Relaxed structures: P63/mmc Hf(0001) on Fm-3m Au(111)

13 cells of Hf(0001) on 16 of Au(111), with [52-70] along [10-1]; the film is strained by +1.3% and +1.3% in the plane and −0.4% along its normal. The learned potential PET-MAD placed the film on the substrate, for up to three pairs of terminations. DFT then relaxed up to 6 Å on each side of the interface, with the rest of the substrate held and the rest of the film rigid, and the same atoms of each slab alone.

The interface (Au80Hf65), relaxed in r2SCAN+rVV10:
145
Lattice="11.6294 0 0 -5.8147 10.0714 0 0 0 35.84" pbc="T T F"
Au 0.001 1.676 6.996
Au 2.909 1.676 6.996
Au 5.816 1.676 6.996
Au 8.724 1.676 6.996
Au -1.452 4.194 6.996
Au 1.455 4.194 6.996
Au 4.362 4.194 6.996
Au 7.27 4.194 6.996
Au -2.906 6.712 6.996
Au 0.001 6.712 6.996
Au 2.909 6.712 6.996
Au 5.816 6.712 6.996
Au -4.359 9.229 6.996
Au -1.452 9.229 6.996
Au 1.455 9.229 6.996
Au 4.362 9.229 6.996
Au 1.454 2.514 9.424
Au 4.361 2.514 9.424
Au 7.269 2.514 9.424
Au 10.176 2.514 9.424
Au 0 5.032 9.424
Au 2.907 5.032 9.424
Au 5.815 5.032 9.424
Au 8.722 5.032 9.424
Au -1.454 7.55 9.424
Au 1.454 7.55 9.424
Au 4.361 7.55 9.424
Au 7.269 7.55 9.424
Au -2.907 10.067 9.424
Au 0 10.067 9.424
Au 2.908 10.067 9.424
Au 5.815 10.067 9.424
Au 1.454 0.839 11.795
Au 4.361 0.839 11.795
Au 7.268 0.839 11.795
Au 10.176 0.839 11.795
Au 0 3.357 11.795
Au 2.907 3.357 11.795
Au 5.815 3.357 11.795
Au 8.722 3.357 11.795
Au -1.454 5.875 11.795
Au 1.454 5.875 11.795
Au 4.361 5.875 11.795
Au 7.268 5.875 11.795
Au -2.907 8.393 11.795
Au 0 8.393 11.795
Au 2.907 8.393 11.795
Au 5.815 8.393 11.795
Au 0.008 1.67 14.118
Au 8.737 1.655 14.12
Au 4.384 9.219 14.122
Au 2.861 1.629 14.155
Au 5.748 1.674 14.161
Au 7.356 4.143 14.165
Au -1.361 4.186 14.153
Au 4.378 4.184 14.178
Au 1.515 4.254 14.169
Au 5.872 6.621 14.166
Au -2.858 6.666 14.213
Au 0.02 6.743 14.22
Au 2.916 6.776 14.162
Au -4.376 9.146 14.158
Au -1.484 9.205 14.214
Au 1.419 9.28 14.161
Au 7.281 1.922 16.542
Au 4.9 7.827 16.548
Au 0.057 0.249 16.636
Au 9.942 2.411 16.648
Au 3.608 2.731 16.62
Au 0.954 2.808 16.555
Au 6.021 4.258 16.616
Au 3.508 5.569 16.615
Au 3.138 9.898 16.64
Au 5.239 0.263 16.725
Au -2.418 4.918 16.657
Au 0.583 5.414 16.734
Au 7.363 6.888 16.725
Au 1.383 7.976 16.667
Au -3.207 9.776 16.656
Au -1.43 7.561 16.767
Hf 7.085 0.043 18.892
Hf 1.775 1.549 18.881
Hf 4.971 2.393 18.891
Hf 7.981 3.26 18.869
Hf -0.565 3.923 18.894
Hf 2.526 4.585 18.9
Hf 5.653 5.601 18.895
Hf 3.393 7.768 18.878
Hf 6.623 8.609 18.89
Hf 10.2 0.831 19.001
Hf -2.782 6.308 19.028
Hf 0.319 7.003 19.028
Hf -1.84 9.343 19.026
Hf 3.514 1.154 21.343
Hf 6.656 1.86 21.328
Hf 1.213 3.39 21.335
Hf 4.38 4.189 21.313
Hf 7.45 4.958 21.342
Hf 2.181 6.466 21.348
Hf 5.269 7.335 21.329
Hf 0.404 0.328 21.357
Hf 9.715 2.678 21.355
Hf -0.994 5.705 21.387
Hf -3.25 8.092 21.386
Hf -0.063 8.852 21.385
Hf 3.023 9.57 21.354
Hf 7.077 0.061 23.861
Hf 10.208 0.836 23.861
Hf 1.709 1.61 23.861
Hf 4.84 2.385 23.861
Hf 7.971 3.16 23.861
Hf -0.527 3.934 23.861
Hf 2.604 4.709 23.861
Hf 5.735 5.484 23.861
Hf -2.764 6.259 23.861
Hf 0.367 7.033 23.861
Hf 3.498 7.808 23.861
Hf 6.629 8.583 23.861
Hf -1.869 9.358 23.861
Hf 0.368 0.318 26.415
Hf 3.499 1.093 26.415
Hf 6.63 1.868 26.415
Hf 9.761 2.642 26.415
Hf 1.263 3.417 26.415
Hf 4.394 4.192 26.415
Hf 7.525 4.966 26.415
Hf -0.974 5.741 26.415
Hf 2.157 6.516 26.415
Hf 5.288 7.291 26.415
Hf -3.21 8.065 26.415
Hf -0.079 8.84 26.415
Hf 3.052 9.615 26.415
Hf 7.077 0.058 28.818
Hf 10.208 0.833 28.818
Hf 1.71 1.607 28.818
Hf 4.841 2.382 28.818
Hf 7.972 3.157 28.818
Hf -0.526 3.932 28.818
Hf 2.605 4.706 28.818
Hf 5.736 5.481 28.818
Hf -2.763 6.256 28.818
Hf 0.368 7.031 28.818
Hf 3.499 7.805 28.818
Hf 6.63 8.58 28.818
Hf -1.868 9.355 28.818

The strained slab of P63/mmc Hf(0001) alone (Hf65), relaxed in r2SCAN+rVV10:
65
Lattice="11.6294 0 0 -5.8147 10.0714 0 0 0 23.04" pbc="T T F"
Hf 7.037 0.076 6.633
Hf 10.169 0.851 6.635
Hf 1.67 1.626 6.634
Hf 4.801 2.4 6.634
Hf 7.932 3.176 6.634
Hf -0.566 3.95 6.633
Hf 2.565 4.725 6.634
Hf 5.697 5.499 6.635
Hf -2.803 6.273 6.634
Hf 0.329 7.049 6.634
Hf 3.46 7.824 6.634
Hf 6.59 8.598 6.633
Hf -1.908 9.374 6.634
Hf 0.331 0.332 8.98
Hf 3.462 1.108 8.98
Hf 6.593 1.882 8.979
Hf 9.724 2.658 8.979
Hf 1.225 3.432 8.98
Hf 4.356 4.207 8.98
Hf 7.487 4.981 8.98
Hf -1.011 5.756 8.979
Hf 2.12 6.531 8.98
Hf 5.251 7.306 8.979
Hf -3.248 8.08 8.979
Hf -0.117 8.855 8.98
Hf 3.014 9.629 8.979
Hf 7.053 0.068 11.519
Hf 10.184 0.843 11.519
Hf 1.685 1.618 11.519
Hf 4.816 2.393 11.519
Hf 7.947 3.167 11.519
Hf -0.551 3.942 11.519
Hf 2.58 4.717 11.519
Hf 5.711 5.491 11.519
Hf -2.788 6.266 11.519
Hf 0.343 7.041 11.519
Hf 3.474 7.816 11.519
Hf 6.605 8.59 11.519
Hf -1.893 9.365 11.519
Hf 0.344 0.326 14.073
Hf 3.475 1.1 14.073
Hf 6.606 1.875 14.073
Hf 9.737 2.65 14.073
Hf 1.239 3.424 14.073
Hf 4.37 4.199 14.073
Hf 7.501 4.974 14.073
Hf -0.998 5.748 14.073
Hf 2.133 6.523 14.073
Hf 5.264 7.298 14.073
Hf -3.234 8.073 14.073
Hf -0.103 8.847 14.073
Hf 3.028 9.622 14.073
Hf 7.053 0.066 16.476
Hf 10.184 0.84 16.476
Hf 1.686 1.615 16.476
Hf 4.817 2.39 16.476
Hf 7.948 3.164 16.476
Hf -0.551 3.939 16.476
Hf 2.58 4.714 16.476
Hf 5.711 5.489 16.476
Hf -2.787 6.263 16.476
Hf 0.344 7.038 16.476
Hf 3.475 7.813 16.476
Hf 6.606 8.587 16.476
Hf -1.892 9.362 16.476
